Relaxed structures from a DFT study of ZnEt2 adsorbed on amorphous SiO2 with 2.1 OSiMe3 and 2.1 OH per nm²

They can include metastable forms and reference structures, such as a clean host or a free molecule. Learned potentials proposed many of the starting structures, and made any amorphous part.

A slab (C13H46O60Si32Zn), relaxed in r2SCAN+rVV10 with the first 34 atoms held:
152
Lattice="12.0481 0 0 -0.1842 12.0409 0 0 0 38" pbc="T T F"
H 6.495 8.504 5
H 1.397 2.37 5.221
H 5.891 4.253 5.189
H 11.44 11.547 5.236
O 0.269 11.591 5.618
O 0.771 2.226 5.933
O 8.161 3.645 6.092
H 10.633 4.226 6.212
Si 6.606 3.958 6.436
Si 6.571 8.685 6.449
Si 0.771 0.764 6.654
O 7.192 10.182 6.744
H 2.94 4.14 6.884
Si 9.444 3.98 7.027
O 5.941 2.668 7.147
O 7.549 7.546 7.092
O 5.076 8.57 7.086
O 2.237 0.405 7.21
O 6.488 5.182 7.481
O 9.145 0.083 7.704
O 11.695 0.874 7.784
O 9.067 5.368 7.81
O 3.884 10.753 7.875
O 9.703 2.679 7.951
Si 7.654 6.183 7.968
Si 7.948 10.878 8
Si 3.326 0.06 8.346
Si 10.2 1.178 8.301
Si 4.285 9.267 8.312
O 8.806 9.659 8.647
O 2.967 8.441 8.835
O 6.863 11.426 9.101
O 5.329 9.28 9.562
O 2.308 11.819 9.685
Si 3.014 4.296 8.33
O 3.012 5.893 8.448
O 4.472 1.165 8.662
Si 5.365 2.517 8.669
O 4.386 3.75 8.987
O 1.811 3.595 9.162
O 7.328 6.423 9.535
Si 2.846 7.016 9.567
O 6.529 2.623 9.812
O 10.329 1.083 9.907
Si 9.205 9.472 10.212
O 1.401 6.777 10.265
O 11.737 3.242 10.547
O 10.689 10.009 10.479
O 4.138 7.017 10.564
Si 1.303 3.309 10.677
O 9.005 7.964 10.724
Si 7.105 11.48 10.699
O 9.046 3.166 10.78
Si 10.455 2.346 10.929
Si 4.961 8.389 10.901
Si 7.607 2.442 11.013
Si 7.661 7.078 10.969
Si 2.018 0.289 11.143
O 7.922 0.859 11.086
O 8.191 10.368 11.1
O 1.981 1.923 11.225
O 0.327 11.827 11.368
O 6.409 7.996 11.485
O 1.669 4.577 11.65
Si 1.145 6.125 11.737
O 5.849 11.258 11.693
O 3.957 9.237 11.837
Si 11.419 10.608 11.789
O 7.934 6.034 12.162
O 11.676 6.175 12.317
O 0.253 9.373 12.336
O 2.766 11.611 12.271
O 10.719 1.829 12.428
O 7.141 2.795 12.531
O 1.934 7.184 12.698
O 10.331 11.242 12.841
Si 3.369 10.255 12.946
H 4.8 6.205 13.219
Si 1.15 8.469 13.344
Si 5.959 11.232 13.335
H 8.047 10.424 13.417
Si 10.311 0.7 13.505
H 3.751 4.863 13.654
Si 8.222 6.411 13.736
Si 7.364 1.839 13.842
O 9.692 7.107 13.799
O 7.186 10.278 13.831
O 6.222 0.701 13.863
O 8.759 1.007 13.875
Si 11.21 6.575 13.852
O 2.288 9.482 13.878
O 4.592 10.632 13.927
C 4.541 5.523 14.032
H 7.18 8.421 14.075
H 5.422 4.895 14.203
O 7.126 7.475 14.296
O 0.098 7.824 14.386
O 8.284 5.134 14.685
O 11.214 0.798 14.819
H 7.685 4.376 14.754
O 11.421 5.321 14.807
H 3.223 6.87 15.082
O 7.152 2.75 15.152
H 10.597 9.733 15.203
H 4.113 3.011 15.279
C 4.125 6.282 15.294
H 1.454 11.036 15.457
H 4.299 1.277 15.569
H 0.687 2.749 15.62
H 1.923 4.007 15.738
C 4.437 2.266 16.009
H 9.236 10.557 15.98
H 3.822 5.575 16.078
Zn 5.448 7.486 16.067
C 10.309 10.349 16.057
C 1.04 3.586 16.227
Si 11.299 11.92 16.191
H 1.805 0.523 16.326
C 1.078 11.616 16.3
Si 11.785 4.9 16.371
Si 6.197 2.543 16.531
H 9.763 3.497 16.593
H 6.782 9.556 16.564
H 6.941 0.192 16.82
H 1.315 6.759 16.829
H 8.467 7.689 16.754
H 3.775 2.346 16.874
H 6.077 4.976 16.891
H 10.448 9.74 16.954
H 1.354 3.2 17.2
C 10.212 4.312 17.165
H 9.491 5.133 17.185
C 6.551 8.661 17.154
H 1.324 11.065 17.211
C 0.394 6.386 17.282
H 11.716 7.202 17.288
C 6.838 1.068 17.466
C 6.387 4.117 17.493
H 9.879 1.163 17.565
C 7.855 7.994 17.609
C 10.918 0.851 17.67
H 11.523 1.745 17.821
H 7.422 4.274 17.8
H 7.807 1.267 17.928
H 5.989 9.015 18.025
H 10.374 3.97 18.189
H 7.666 7.095 18.204
H 8.472 8.659 18.223
H 6.144 0.796 18.266
H 0.611 6.126 18.322
H 5.763 4.101 18.389
H 10.992 0.236 18.571

A slab (C13H46O60Si32Zn), relaxed in r2SCAN+rVV10 with the first 34 atoms held:
152
Lattice="12.0481 0 0 -0.1842 12.0409 0 0 0 38" pbc="T T F"
H 6.495 8.504 5
H 1.397 2.37 5.221
H 5.891 4.253 5.189
H 11.44 11.547 5.236
O 0.269 11.591 5.618
O 0.771 2.226 5.933
O 8.161 3.645 6.092
H 10.633 4.226 6.212
Si 6.606 3.958 6.436
Si 6.571 8.685 6.449
Si 0.771 0.764 6.654
O 7.192 10.182 6.744
H 2.94 4.14 6.884
Si 9.444 3.98 7.027
O 5.941 2.668 7.147
O 7.549 7.546 7.092
O 5.076 8.57 7.086
O 2.237 0.405 7.21
O 6.488 5.182 7.481
O 9.145 0.083 7.704
O 11.695 0.874 7.784
O 9.067 5.368 7.81
O 3.884 10.753 7.875
O 9.703 2.679 7.951
Si 7.654 6.183 7.968
Si 7.948 10.878 8
Si 3.326 0.06 8.346
Si 10.2 1.178 8.301
Si 4.285 9.267 8.312
O 8.806 9.659 8.647
O 2.967 8.441 8.835
O 6.863 11.426 9.101
O 5.329 9.28 9.562
O 2.308 11.819 9.685
Si 3.016 4.296 8.33
O 3.019 5.893 8.445
O 4.473 1.163 8.661
Si 5.367 2.515 8.671
O 4.386 3.747 8.989
O 1.808 3.601 9.163
O 7.326 6.426 9.535
Si 2.847 7.015 9.564
O 6.528 2.619 9.82
O 10.328 1.084 9.906
Si 9.204 9.467 10.21
O 1.4 6.775 10.255
O 11.732 3.242 10.549
O 10.69 10.002 10.466
O 4.136 7.018 10.564
Si 1.299 3.312 10.677
O 9.002 7.961 10.727
Si 7.105 11.479 10.699
O 9.043 3.162 10.793
Si 10.454 2.341 10.934
Si 4.96 8.39 10.902
Si 7.605 2.434 11.023
Si 7.657 7.077 10.973
Si 2.013 0.293 11.139
O 7.929 0.853 11.085
O 8.189 10.363 11.1
O 1.979 1.927 11.223
O 0.32 11.833 11.352
O 6.404 7.994 11.492
O 1.66 4.58 11.651
Si 1.138 6.128 11.728
O 5.849 11.264 11.694
O 3.953 9.239 11.834
Si 11.423 10.606 11.772
O 7.929 6.031 12.163
O 11.667 6.19 12.301
O 0.27 9.378 12.311
O 2.754 11.613 12.27
O 10.726 1.816 12.429
O 7.138 2.771 12.545
O 1.929 7.187 12.689
O 10.331 11.225 12.824
Si 3.363 10.259 12.941
H 4.758 5.932 12.986
Si 1.149 8.474 13.333
H 8.015 10.334 13.331
Si 5.961 11.216 13.336
Si 10.318 0.678 13.498
H 3.99 4.424 13.456
Si 8.23 6.369 13.744
C 4.615 5.247 13.825
Si 11.208 6.582 13.84
O 9.685 7.099 13.802
O 7.178 10.239 13.806
O 6.239 0.675 13.891
O 8.773 0.992 13.88
Si 7.376 1.818 13.857
O 2.289 9.48 13.879
O 4.584 10.635 13.921
H 5.596 4.819 14.049
H 7.149 8.328 14.161
O 7.111 7.378 14.364
O 0.087 7.84 14.37
O 8.369 5.054 14.631
O 11.234 0.752 14.806
H 7.745 4.324 14.761
O 11.457 5.328 14.786
H 2.997 6.296 14.786
C 4.006 5.952 15.038
O 7.183 2.727 15.171
H 4.133 2.811 15.249
H 10.516 9.699 15.237
H 0.594 2.669 15.547
H 1.911 3.848 15.581
H 1.377 10.885 15.556
H 4.408 1.147 15.78
Zn 4.973 7.48 15.761
H 3.867 5.238 15.861
H 9.146 10.597 15.907
C 4.49 2.194 16.076
C 1.033 3.487 16.123
C 10.201 10.349 16.056
H 6.268 9.611 16.155
Si 11.246 11.886 16.198
Si 11.873 4.88 16.329
H 1.774 0.396 16.369
C 1.006 11.513 16.366
H 3.858 10.328 16.506
Si 6.231 2.618 16.561
H 9.786 3.6 16.651
H 6.098 5.082 16.657
H 1.539 6.635 16.709
C 5.586 9.019 16.774
H 3.819 2.357 16.923
H 10.266 9.764 16.978
H 7.066 0.346 17.108
H 1.375 3.09 17.081
C 10.305 4.39 17.198
H 9.632 5.25 17.245
C 0.619 6.32 17.206
H -0.05 7.183 17.249
C 4.459 9.906 17.315
H 1.21 10.988 17.303
C 6.374 4.289 17.356
H 9.834 1.228 17.467
C 10.849 0.868 17.635
H 6.199 8.645 17.604
C 6.921 1.282 17.654
H 7.397 4.476 17.687
H 11.49 1.735 17.798
H 4.835 10.747 17.909
H 3.774 9.345 17.958
H 7.872 1.57 18.106
H 10.491 4.042 18.217
H 5.715 4.368 18.224
H 0.872 6.043 18.234
H 6.221 1.073 18.467
H 10.845 0.272 18.551

A slab (C13H46O60Si32Zn), relaxed in r2SCAN+rVV10 with the first 34 atoms held:
152
Lattice="12.0481 0 0 -0.1842 12.0409 0 0 0 38" pbc="T T F"
H 6.495 8.504 5
H 1.397 2.37 5.221
H 5.891 4.253 5.189
H 11.44 11.547 5.236
O 0.269 11.591 5.618
O 0.771 2.226 5.933
O 8.161 3.645 6.092
H 10.633 4.226 6.212
Si 6.606 3.958 6.436
Si 6.571 8.685 6.449
Si 0.771 0.764 6.654
O 7.192 10.182 6.744
H 2.94 4.14 6.884
Si 9.444 3.98 7.027
O 5.941 2.668 7.147
O 7.549 7.546 7.092
O 5.076 8.57 7.086
O 2.237 0.405 7.21
O 6.488 5.182 7.481
O 9.145 0.083 7.704
O 11.695 0.874 7.784
O 9.067 5.368 7.81
O 3.884 10.753 7.875
O 9.703 2.679 7.951
Si 7.654 6.183 7.968
Si 7.948 10.878 8
Si 3.326 0.06 8.346
Si 10.2 1.178 8.301
Si 4.285 9.267 8.312
O 8.806 9.659 8.647
O 2.967 8.441 8.835
O 6.863 11.426 9.101
O 5.329 9.28 9.562
O 2.308 11.819 9.685
Si 3.016 4.294 8.328
O 3.023 5.891 8.437
O 4.473 1.163 8.661
Si 5.364 2.516 8.666
O 4.386 3.748 8.989
O 1.812 3.591 9.159
O 7.335 6.416 9.539
Si 2.85 7.011 9.556
O 6.533 2.627 9.801
O 10.326 1.084 9.908
O 1.398 6.766 10.236
Si 9.198 9.478 10.217
O 11.738 3.236 10.545
O 10.677 10.018 10.508
O 4.137 7.012 10.558
Si 1.304 3.303 10.674
O 9.002 7.968 10.726
Si 7.097 11.49 10.698
O 9.046 3.172 10.775
Si 10.453 2.347 10.93
Si 4.96 8.384 10.899
Si 7.605 2.451 11.005
Si 7.663 7.077 10.972
Si 2.015 0.281 11.145
O 7.916 0.868 11.086
O 8.179 10.373 11.102
O 1.978 1.916 11.226
O 0.325 11.82 11.382
O 6.407 7.991 11.481
O 1.668 4.575 11.642
Si 1.14 6.123 11.71
O 5.832 11.28 11.683
O 3.963 9.232 11.838
Si 11.406 10.616 11.821
O 7.937 6.047 12.18
O 11.668 6.181 12.275
O 2.76 11.595 12.269
O 10.709 1.842 12.435
O 0.219 9.376 12.39
O 7.124 2.823 12.513
O 1.933 7.184 12.663
Si 3.369 10.241 12.95
O 10.326 11.269 12.873
Si 1.149 8.448 13.35
Si 5.939 11.267 13.325
H 5.114 5.968 13.38
H 8.048 10.499 13.412
Si 10.281 0.731 13.525
H 3.659 5.045 13.713
Si 8.214 6.462 13.748
O 6.183 0.739 13.847
Si 7.33 1.873 13.829
Si 11.217 6.539 13.825
O 9.71 7.098 13.807
O 7.186 10.336 13.817
O 8.721 1.033 13.86
O 2.295 9.455 13.877
O 4.589 10.639 13.926
H 7.19 8.514 14.019
C 4.555 5.471 14.178
O 7.154 7.575 14.271
O 0.129 7.753 14.391
H 5.167 4.626 14.512
H 7.626 4.432 14.743
O 11.412 5.24 14.722
H 1.581 11.811 14.681
O 8.176 5.229 14.758
O 11.134 0.862 14.869
H 3.604 7.252 14.943
O 7.121 2.796 15.128
H 10.828 9.756 15.066
H 0.983 2.76 15.303
C 4.231 6.435 15.323
H 2.084 4.135 15.467
H 4.133 2.437 15.793
C 1.37 11.839 15.751
C 1.27 3.59 15.954
C 10.708 10.288 16.009
H 4.74 0.804 16.083
H 3.615 5.928 16.077
Si 11.588 11.926 16.068
H 2.048 0.684 16.154
Si 11.877 4.731 16.232
Zn 5.755 7.251 16.226
H 9.636 10.432 16.178
H 1.833 10.959 16.203
H 10.105 3.024 16.38
H 7.238 9.977 16.393
C 4.739 1.825 16.466
Si 6.454 2.515 16.655
H 1.181 6.726 16.813
H 11.073 9.627 16.8
H 7.738 0.415 16.916
H 1.662 3.175 16.886
H 9.553 4.604 16.94
C 10.388 3.901 16.967
H 5.624 4.796 17.027
H 8.021 7.691 17.179
C 0.332 6.202 17.257
H 4.243 1.818 17.442
H 7.34 4.699 17.447
H 11.558 6.914 17.355
C 7.027 8.074 17.446
C 7.038 9.606 17.402
C 7.573 1.313 17.52
C 6.389 4.168 17.494
C 11.489 0.655 17.734
H 8.542 1.774 17.721
H 6.076 10.028 17.707
H 11.929 1.65 17.804
H 10.431 0.723 17.991
H 10.547 3.588 18.001
H 7.8 10.042 18.062
H 0.62 5.886 18.263
H 11.971 0.026 18.489
H 7.148 0.988 18.473
H 6.117 4.051 18.546
H 6.839 7.735 18.471

A slab (C13H46O60Si32Zn), relaxed in r2SCAN+rVV10 with the first 34 atoms held:
152
Lattice="12.0481 0 0 -0.1842 12.0409 0 0 0 38" pbc="T T F"
H 6.495 8.504 5
H 1.397 2.37 5.221
H 5.891 4.253 5.189
H 11.44 11.547 5.236
O 0.269 11.591 5.618
O 0.771 2.226 5.933
O 8.161 3.645 6.092
H 10.633 4.226 6.212
Si 6.606 3.958 6.436
Si 6.571 8.685 6.449
Si 0.771 0.764 6.654
O 7.192 10.182 6.744
H 2.94 4.14 6.884
Si 9.444 3.98 7.027
O 5.941 2.668 7.147
O 7.549 7.546 7.092
O 5.076 8.57 7.086
O 2.237 0.405 7.21
O 6.488 5.182 7.481
O 9.145 0.083 7.704
O 11.695 0.874 7.784
O 9.067 5.368 7.81
O 3.884 10.753 7.875
O 9.703 2.679 7.951
Si 7.654 6.183 7.968
Si 7.948 10.878 8
Si 3.326 0.06 8.346
Si 10.2 1.178 8.301
Si 4.285 9.267 8.312
O 8.806 9.659 8.647
O 2.967 8.441 8.835
O 6.863 11.426 9.101
O 5.329 9.28 9.562
O 2.308 11.819 9.685
Si 3.017 4.295 8.328
O 3.028 5.893 8.436
O 4.473 1.163 8.661
Si 5.364 2.515 8.667
O 4.386 3.747 8.989
O 1.812 3.598 9.161
O 7.33 6.418 9.538
Si 2.85 7.012 9.556
O 6.532 2.624 9.804
O 10.326 1.081 9.907
O 1.398 6.765 10.234
Si 9.196 9.474 10.217
O 11.735 3.236 10.538
O 10.675 10.015 10.504
O 4.136 7.016 10.56
Si 1.3 3.306 10.674
O 8.999 7.965 10.726
Si 7.098 11.487 10.699
O 9.045 3.171 10.773
Si 10.451 2.346 10.927
Si 4.96 8.387 10.9
Si 7.606 2.446 11.006
Si 7.658 7.076 10.972
Si 2.012 0.284 11.142
O 7.922 0.863 11.083
O 8.178 10.369 11.103
O 1.976 1.919 11.224
O 0.319 11.826 11.372
O 6.406 7.995 11.485
O 1.653 4.576 11.646
Si 1.13 6.126 11.708
O 5.835 11.283 11.69
O 3.963 9.235 11.841
Si 11.41 10.616 11.812
O 7.923 6.042 12.177
O 11.654 6.2 12.262
O 2.751 11.594 12.269
O 10.71 1.84 12.431
O 0.235 9.38 12.371
O 7.133 2.809 12.519
O 1.927 7.181 12.665
O 10.337 11.262 12.873
Si 3.362 10.243 12.951
H 4.881 6.053 13.139
Si 1.147 8.45 13.345
Si 5.939 11.259 13.332
H 8.034 10.461 13.43
Si 10.296 0.725 13.522
H 3.833 4.701 13.541
Si 8.207 6.438 13.748
Si 7.35 1.86 13.834
Si 11.192 6.559 13.808
O 9.685 7.123 13.79
O 7.166 10.305 13.825
O 6.201 0.728 13.865
O 8.738 1.016 13.864
C 4.606 5.368 13.944
O 2.294 9.451 13.881
O 4.58 10.647 13.928
H 5.484 4.745 14.14
H 7.153 8.447 14.066
O 7.113 7.505 14.308
O 0.112 7.766 14.379
H 1.642 11.895 14.646
O 8.254 5.181 14.725
O 11.378 5.26 14.704
H 7.687 4.395 14.758
O 11.163 0.867 14.855
H 3.24 6.692 14.962
O 7.159 2.789 15.132
H 10.91 9.79 15.083
H 0.924 2.757 15.234
C 4.147 6.119 15.194
H 2.022 4.137 15.358
H 4.152 2.829 15.7
C 1.445 11.924 15.719
H 4.535 1.112 15.862
C 1.233 3.585 15.875
H 3.836 5.405 15.969
C 10.838 10.31 16.038
H 2.11 0.781 16.11
Zn 5.399 7.34 16.054
Si 11.666 11.971 16.058
Si 11.853 4.725 16.2
H 7.676 9.614 16.224
H 1.929 11.055 16.17
C 4.641 2.088 16.337
H 9.777 10.425 16.275
H 10.066 3.026 16.364
Si 6.42 2.526 16.629
H 7.322 0.227 16.837
H 1.665 3.173 16.79
H 1.198 6.683 16.811
H 11.269 9.651 16.798
C 10.364 3.903 16.945
H 9.539 4.617 16.91
H 8.341 8.166 16.947
H 6.109 4.939 16.971
C 7.641 8.989 17.118
C 0.332 6.176 17.242
H 4.101 2.062 17.288
H 11.575 6.909 17.338
C 7.346 1.137 17.445
C 6.222 8.49 17.389
H 8.392 1.414 17.598
C 6.549 4.126 17.557
H 5.555 9.345 17.557
C 11.556 0.718 17.716
H 11.989 1.716 17.779
H 7.579 4.396 17.79
H 8.04 9.585 17.948
H 10.495 0.787 17.962
H 10.52 3.598 17.981
H 0.602 5.846 18.249
H 6.203 7.926 18.331
H 6.918 0.889 18.419
H 12.031 0.099 18.482
H 5.993 4.064 18.496
